Relaxed crystal structures

NaMg30AlO32 (P4/mmm), relaxed in r2SCAN:
{"group": "P4/mmm", "cell": {"a": 8.415, "c": 8.405}, "sites": [["Na", "1a", 0, 0, 0], ["Mg", "1c", 0.5, 0.5, 0], ["Mg", "1d", 0.5, 0.5, 0.5], ["Mg", "2e", 0, 0.5, 0.5], ["Mg", "2f", 0, 0.5, 0], ["Mg", "4j", 0.2489, 0.2489, 0], ["Mg", "4k", 0.2502, 0.2502, 0.5], ["Mg", "8s", 0.2498, 0, 0.2472], ["Mg", "8t", 0.2499, 0.5, 0.2489], ["Al", "1b", 0, 0, 0.5], ["O", "2g", 0, 0, 0.2762], ["O", "2h", 0.5, 0.5, 0.2518], ["O", "4i", 0, 0.5, 0.255], ["O", "4l", 0.2615, 0, 0], ["O", "4m", 0.238, 0, 0.5], ["O", "4n", 0.2517, 0.5, 0], ["O", "4o", 0.2484, 0.5, 0.5], ["O", "8r", 0.2496, 0.2496, 0.2508]]}

Na2Mg2O3 (P21/c), relaxed in r2SCAN:
{"group": "P2_1/c", "cell": {"a": 5.798, "b": 5.978, "c": 5.843, "beta": 117.41}, "sites": [["Na", "4e", 0.1449, 0.1511, 0.4154], ["Mg", "4e", 0.3377, 0.6173, 0.5734], ["O", "2a", 0, 0, 0], ["O", "4e", 0.3753, 0.5988, 0.2489]]}
